Relaxed structures: Cr3Si on ZnS(001)

The contact is strained to fit the semiconductor's face, in one or more orientations, and the learned potential PET-MAD chose the terminations. DFT then relaxed each cell, with the semiconductor's middle held.

A periodic cell with two interfaces (Cr75S63Si24Zn54), relaxed in r2SCAN:
216
Lattice="7.6198 0 0 0 11.4297 0 2.0512 -3.679 39.7614" pbc="T T T"
S 3.81 1.905 0.674
S 7.62 1.905 0.674
S 3.81 5.715 0.674
S 7.62 5.715 0.674
S 3.81 9.525 0.674
S 7.62 9.525 0.674
Zn 1.905 1.905 2.021
Zn 5.715 1.905 2.021
Zn 1.905 5.715 2.021
Zn 5.715 5.715 2.021
Zn 1.905 9.525 2.021
Zn 5.715 9.525 2.021
S 1.905 0 3.368
S 5.715 0 3.368
S 1.905 3.81 3.368
S 5.715 3.81 3.368
S 1.905 7.62 3.368
S 5.715 7.62 3.368
Zn 3.81 0 4.715
Zn 7.62 0 4.715
Zn 3.81 3.81 4.715
Zn 7.62 3.81 4.715
Zn 3.81 7.62 4.715
Zn 7.62 7.62 4.715
S 3.836 1.908 6.049
S 7.604 1.909 6.059
S 3.826 5.707 6.057
S 7.607 5.708 6.065
S 3.836 9.525 6.054
S 7.583 9.523 6.057
Zn 1.9 9.52 7.341
Zn 1.916 1.932 7.365
Zn 5.713 1.919 7.449
Zn 1.912 5.677 7.392
Zn 5.712 5.686 7.447
Zn 5.708 9.52 7.474
S 1.92 -0.001 8.647
S 1.945 3.791 8.742
S 1.893 7.624 8.668
S 5.718 0.021 8.817
S 5.735 3.801 8.848
S 5.672 7.588 8.808
Zn 7.706 0.143 10.04
Zn 3.741 0.111 10.088
Zn 7.661 7.492 10.066
Zn 3.706 7.557 10.111
Zn 7.69 3.745 10.161
Zn 3.816 3.764 10.198
S 7.766 9.553 11.341
S 7.925 5.648 11.444
S 3.601 9.596 11.436
S 3.614 1.884 11.517
S 7.892 1.891 11.578
S 3.368 5.628 11.574
S 5.667 7.524 12.312
Cr 8.114 -0.063 12.823
Cr 3.352 7.5 12.829
Cr 1.831 9.632 12.85
S 5.729 4.014 13.138
Cr 1.904 2.303 13.334
Cr 1.811 5.314 13.306
Cr 7.029 6.139 13.517
Cr 6.927 9.062 13.462
Cr 4.383 10.112 13.559
Cr 4.301 1.374 13.654
Si 1.24 7.666 14.176
Si 2.446 0.007 14.284
Si 6.278 0.007 14.296
Si 3.61 3.84 14.298
Si 7.716 3.755 14.273
Si 5.048 7.61 14.446
Cr 8.242 1.465 15.046
Cr 5.594 2.362 15.008
Cr 3.072 6.183 15.015
Cr 5.688 5.257 15.106
Cr 3.166 9.099 15.071
Cr 8.171 9.97 15.115
Cr 8.216 5.73 15.828
Cr 4.38 -0.016 15.922
Cr 3.106 1.882 15.869
Cr 1.848 3.809 15.917
Cr 6.975 7.628 15.886
Cr 5.662 9.533 15.87
Cr 6.909 0.484 16.648
Cr 6.95 3.36 16.646
Cr 1.83 8.071 16.642
Cr 1.857 -0.469 16.662
Cr 4.383 4.277 16.663
Cr 4.388 7.122 16.69
Si 1.205 1.891 17.44
Si 5.03 1.917 17.43
Si 2.482 5.711 17.438
Si 6.312 5.722 17.452
Si 3.749 9.507 17.458
Si 7.562 9.533 17.466
Cr 5.659 -0.466 18.221
Cr 3.122 0.474 18.233
Cr 3.12 3.338 18.209
Cr 8.19 4.268 18.203
Cr 8.213 7.149 18.217
Cr 5.656 8.08 18.224
Cr 8.2 0.001 19.009
Cr 6.928 1.906 19.018
Cr 5.659 3.811 19.008
Cr 4.388 5.705 19.02
Cr 3.116 7.612 19.017
Cr 1.851 9.515 19.028
Cr 4.38 -1.443 19.821
Cr 4.39 1.43 19.804
Cr 1.843 2.373 19.818
Cr 1.855 5.249 19.825
Cr 6.925 6.177 19.83
Cr 6.937 9.053 19.829
Si 2.476 -0.014 20.598
Si 6.292 -0.004 20.576
Si 3.759 3.799 20.586
Si 7.561 3.81 20.604
Si 1.216 7.614 20.602
Si 5.015 7.613 20.606
Cr 8.175 -1.452 21.376
Cr 8.22 1.448 21.365
Cr 5.658 2.367 21.384
Cr 5.664 5.253 21.379
Cr 3.11 6.165 21.365
Cr 3.115 9.05 21.398
Cr 3.141 1.891 22.146
Cr 5.648 -1.928 22.155
Cr 4.389 0.006 22.151
Cr 1.855 3.815 22.174
Cr 8.198 5.704 22.165
Cr 6.918 7.628 22.17
Cr 6.902 0.44 22.916
Cr 1.872 -0.441 22.999
Cr 6.956 3.355 22.999
Cr 4.347 4.235 22.966
Cr 4.424 7.165 23.035
Cr 1.769 8.05 22.995
Si 1.258 1.954 23.737
Si 2.485 5.688 23.7
Si 3.773 -1.889 23.756
Si 7.523 -1.884 23.757
Si 5.051 1.896 23.773
Si 6.319 5.705 23.76
Cr 5.63 -0.449 24.426
Cr 3.125 0.475 24.439
Cr 3.183 3.231 24.491
Cr 5.66 8.013 24.545
Cr 8.208 4.285 24.602
Cr 8.01 7.214 24.626
Cr 8.108 0.133 25.222
Cr 7.019 1.742 25.24
Cr 2.95 7.754 25.228
Cr 1.835 -2.107 25.331
Cr 5.606 3.918 25.26
Cr 4.402 5.492 25.299
S 1.735 5.92 25.938
S 2.458 -0.173 26.504
S 6.199 0.056 26.542
S 4.671 7.393 26.632
S 7.541 3.467 26.728
S 7.773 8.383 26.711
S 3.792 3.695 26.77
Zn 2.111 7.811 27.884
Zn 5.713 3.95 28.139
Zn 1.88 3.992 28.109
Zn 6.161 7.832 28.312
Zn 2.069 0.137 28.645
Zn 5.875 0.138 28.698
S 5.929 5.827 29.547
S 2.078 5.904 29.47
S 2.066 -1.88 29.672
S 1.973 2.133 29.666
S 5.792 2.135 29.721
S 5.862 -1.829 29.793
Zn 7.839 5.836 30.907
Zn 3.966 5.856 30.865
Zn 3.91 -1.813 31.088
Zn 7.822 -1.813 31.079
Zn 3.878 2.081 31.056
Zn 7.717 2.075 31.063
S 3.945 4.001 32.334
S 3.933 0.143 32.355
S 7.761 0.136 32.357
S 7.774 3.985 32.354
S 3.958 7.691 32.35
S 7.779 7.694 32.354
Zn 2.04 0.134 33.719
Zn 5.849 0.131 33.707
Zn 2.055 3.951 33.705
Zn 5.853 3.953 33.693
Zn 2.059 7.737 33.706
Zn 5.867 7.739 33.698
S 2.051 -1.774 35.047
S 5.861 -1.774 35.047
S 2.051 2.036 35.047
S 5.861 2.036 35.047
S 2.051 5.846 35.047
S 5.861 5.846 35.047
Zn 3.956 -1.774 36.394
Zn 7.766 -1.774 36.394
Zn 3.956 2.036 36.394
Zn 7.766 2.036 36.394
Zn 3.956 5.846 36.394
Zn 7.766 5.846 36.394
S 3.956 0.131 37.741
S 7.766 0.131 37.741
S 3.956 3.941 37.741
S 7.766 3.941 37.741
S 3.956 7.751 37.741
S 7.766 7.751 37.741
Zn 2.051 0.131 39.088
Zn 5.861 0.131 39.088
Zn 2.051 3.941 39.088
Zn 5.861 3.941 39.088
Zn 2.051 7.751 39.088
Zn 5.861 7.751 39.088
